Relaxed surfaces of Ac3S4Ba2As (I4/mmm)

Miller indices refer to the conventional cell with roughly a = 4.4 Å, c = 31.4 Å. A slab's termination, or an adsorbate's site, needn't be the most stable one. Unless it was free, the lattice is the bulk crystal's, which may come from another functional.

A (001) slab with Ba2S2 beyond the crystal's formula (3 Ac, 1 As, 4 Ba and 6 S atoms), relaxed in r2SCAN:
14
Lattice="4.444 0 0 0 4.444 0 0 0 34.8729" pbc="T T F"
S 0 0 7.985
Ba 2.222 2.222 8.009
Ba 0 0 11.151
S 2.222 2.222 11.226
S 0 0 14.316
Ac 2.222 2.222 14.333
Ac 0 0 17.436
As 2.222 2.222 17.436
Ac 2.222 2.222 20.54
S 0 0 20.557
S 2.222 2.222 23.647
Ba 0 0 23.722
S 0 0 26.888
Ba 2.222 2.222 26.864

A (001) slab (3 Ac, 1 As, 2 Ba and 4 S atoms), relaxed in r2SCAN:
10
Lattice="4.444 0 0 0 4.444 0 0 0 28.3974" pbc="T T F"
Ba 0 0 7.972
S 2.222 2.222 8.026
S 0 0 11.055
Ac 2.222 2.222 11.105
Ac 0 0 14.199
As 2.222 2.222 14.199
S 0 0 17.342
Ac 2.222 2.222 17.293
Ba 0 0 20.425
S 2.222 2.222 20.371

A (001) slab with Ac2Ba2S4 beyond the crystal's formula (5 Ac, 1 As, 4 Ba and 8 S atoms), relaxed in r2SCAN:
18
Lattice="4.444 0 0 0 4.444 0 0 0 41.0023" pbc="T T F"
S 2.222 2.222 7.867
Ac 0 0 8.095
S 0 0 10.979
Ba 2.222 2.222 11.081
Ba 0 0 14.201
S 2.222 2.222 14.325
S 0 0 17.374
Ac 2.222 2.222 17.385
Ac 0 0 20.501
As 2.222 2.222 20.501
S 0 0 23.628
Ac 2.222 2.222 23.617
S 2.222 2.222 26.677
Ba 0 0 26.801
Ba 2.222 2.222 29.921
S 0 0 30.023
Ac 0 0 32.907
S 2.222 2.222 33.135
